Crystal record: Lu2S2Te (Immm)

This crystal was built from Sc2S2Te (Immm; itself a constructed crystal) by replacing Sc by In, then replacing In by Lu.

We optimised the atoms and lattice with plane-wave r2SCAN in VASP, keeping the symmetry. We then ran the hybrid HSE06 (VASP) on the result. For comparison we relaxed it with PBEsol (VASP) and the machine-learned potential PET-OMat-S.

Computing times, on virtual CPUs of a shared Intel Xeon server
Method | k-points | One run
r2SCAN (VASP) | 10×10×10 | not given
r2SCAN (GPAW) | 10×10×10 | 17 min on 8 CPUs
PBEsol (VASP) | 10×10×10 | not given
v2-sregTM (VASP) | 10×10×10 | not given
HSE06 (VASP) | 6×6×6 | not given
PET-OMat-S | n/a | under 1 s on 1 CPU
One run is the wall time to compute the 5-atom cell from scratch, at fixed geometry with those k-points, plus any analysis of its bands, orbitals and charges, which differs between methods.

Spin-orbit coupling is left out of the properties listed below, though the crystal holds Te. The formation energy's elemental references include the S8 molecule.

The crystal is orthorhombic (Immm). Its primitive cell in fractional coordinates:
a, b, c = 4.082, 5.265, 7.369 Å; α, β, γ = 110.93°, 106.08°, 90°
S 0.2004 0.7004 0.4008
S 0.7996 0.2996 0.5992
Lu 0.8321 0.8321 0.6642
Lu 0.1679 0.1679 0.3358
Te 0.5 0 0

Lu has 4 S at 2.67 to 2.68 and 2 Te at 3.01 Å.

At 0 K, PET-OMat-S finds no imaginary vibration in a supercell of 80 atoms.

Property | r2SCAN | HSE06 | PBEsol | PET-OMat-S
Band gap (eV) | 2.05 | 2.47 | 1.40 | n/a
Formation energy (eV/atom) | −2.079 | n/a | −1.790 | −1.832
Volume per atom (Å³) | 28.26 | n/a | 27.24 | 28.44
Bulk modulus (GPa) | n/a | n/a | n/a | 50
Harmonic-mean hole mass (m_e) | 0.33 | n/a | 0.29 | n/a

In r2SCAN the gap is indirect; the valence edge is mainly Te p and S p; the conduction edge is mainly Lu d.